Relaxed surfaces of PdNi3 (P4/mmm)

Miller indices refer to the conventional cell with roughly a = 2.6 Å, c = 7.0 Å. A slab's termination, or an adsorbate's site, needn't be the most stable one. Unless it was free, the lattice is the bulk crystal's, which may come from another functional.

A (102) slab (12 Ni and 4 Pd atoms, net moment 9.8 μB), relaxed in RPBE:
16
Lattice="2.6421 0 0 0 8.881 0 0 0 20.8133" pbc="T T F"
Pd 0 5.726 7.105
Ni 1.321 3.318 7.226
Ni 0 1.214 7.347
Ni 1.321 7.998 7.385
Ni 1.321 1.826 9.324
Pd 0 4.163 9.319
Ni 1.321 6.456 9.369
Ni 0 8.583 9.408
Ni 1.321 0.301 11.444
Ni 0 7.055 11.405
Pd 0 2.594 11.494
Ni 1.321 4.931 11.49
Ni 1.321 7.64 13.428
Ni 0 5.544 13.466
Ni 1.321 3.44 13.587
Pd 0 1.031 13.709

A (102) slab with H added as an adsorbate (1 H, 24 Ni and 8 Pd atoms, net moment 19.4 μB), relaxed in RPBE with the first 16 atoms held:
33
Lattice="5.2843 0 0 0 8.881 0 0 0 20.8133" pbc="T T F"
Pd 0 5.726 5.855
Pd 2.642 5.726 5.855
Ni 1.321 3.318 5.976
Ni 3.963 3.318 5.976
Ni 0 1.214 6.097
Ni 2.642 1.214 6.097
Ni 1.321 7.998 6.135
Ni 3.963 7.998 6.135
Ni 1.321 1.826 8.074
Ni 3.963 1.826 8.074
Pd 0 4.163 8.069
Pd 2.642 4.163 8.069
Ni 1.321 6.456 8.119
Ni 3.963 6.456 8.119
Ni 0 8.583 8.158
Ni 2.642 8.583 8.158
Ni 1.325 0.305 10.19
Ni 3.959 0.305 10.19
Pd 0 2.593 10.241
Ni 1.317 4.935 10.235
Ni 3.967 4.935 10.235
Ni 0 7.052 10.158
Ni 2.642 7.055 10.151
Pd 2.642 2.613 10.26
Ni 0 5.558 12.245
Ni 2.642 5.553 12.204
Ni 1.327 7.641 12.173
Ni 3.957 7.641 12.173
Pd 0 1.005 12.445
Ni 1.326 3.432 12.365
Ni 3.959 3.432 12.365
Pd 2.642 1.035 12.455
H 0 4.12 13.2

A (102) slab with H added as an adsorbate (1 H, 24 Ni and 8 Pd atoms, net moment 19.5 μB), relaxed in RPBE with the first 16 atoms held:
33
Lattice="5.2843 0 0 0 8.881 0 0 0 20.8133" pbc="T T F"
Pd 0 5.726 5.855
Pd 2.642 5.726 5.855
Ni 1.321 3.318 5.976
Ni 3.963 3.318 5.976
Ni 0 1.214 6.097
Ni 2.642 1.214 6.097
Ni 1.321 7.998 6.135
Ni 3.963 7.998 6.135
Ni 1.321 1.826 8.074
Ni 3.963 1.826 8.074
Pd 0 4.163 8.069
Pd 2.642 4.163 8.069
Ni 1.321 6.456 8.119
Ni 3.963 6.456 8.119
Ni 0 8.583 8.158
Ni 2.642 8.583 8.158
Ni 1.321 0.301 10.195
Ni 3.963 0.299 10.19
Pd 2.643 2.597 10.243
Pd 5.284 2.597 10.243
Ni 3.963 4.929 10.232
Ni 0 7.048 10.154
Ni 2.642 7.048 10.154
Ni 1.321 4.938 10.25
Ni 1.321 7.628 12.168
Ni 3.963 7.66 12.171
Ni 1.321 3.42 12.33
Ni 2.652 5.545 12.252
Ni 5.275 5.545 12.252
Ni 3.963 3.422 12.37
Pd 0.001 1.029 12.453
Pd 2.641 1.029 12.453
H 3.963 4.897 13.189

A (102) slab with H added as an adsorbate (1 H, 24 Ni and 8 Pd atoms, net moment 19.4 μB), relaxed in RPBE with the first 16 atoms held:
33
Lattice="5.2843 0 0 0 8.881 0 0 0 20.8133" pbc="T T F"
Pd 0 5.726 5.855
Pd 2.642 5.726 5.855
Ni 1.321 3.318 5.976
Ni 3.963 3.318 5.976
Ni 0 1.214 6.097
Ni 2.642 1.214 6.097
Ni 1.321 7.998 6.135
Ni 3.963 7.998 6.135
Ni 1.321 1.826 8.074
Ni 3.963 1.826 8.074
Pd 0 4.163 8.069
Pd 2.642 4.163 8.069
Ni 1.321 6.456 8.119
Ni 3.963 6.456 8.119
Ni 0 8.583 8.158
Ni 2.642 8.583 8.158
Ni 1.321 0.297 10.191
Ni 3.963 0.297 10.191
Pd 0 2.583 10.235
Ni 1.321 4.926 10.233
Ni 3.963 4.926 10.233
Ni 0 7.049 10.153
Ni 2.642 7.051 10.155
Pd 2.642 2.602 10.256
Ni 2.642 5.528 12.204
Ni 0 5.551 12.208
Ni 1.315 7.632 12.174
Ni 3.969 7.632 12.174
Pd 2.642 0.992 12.436
Ni 1.311 3.428 12.369
Ni 3.974 3.428 12.369
Pd 0 1.026 12.496
H 0 2.778 13.243
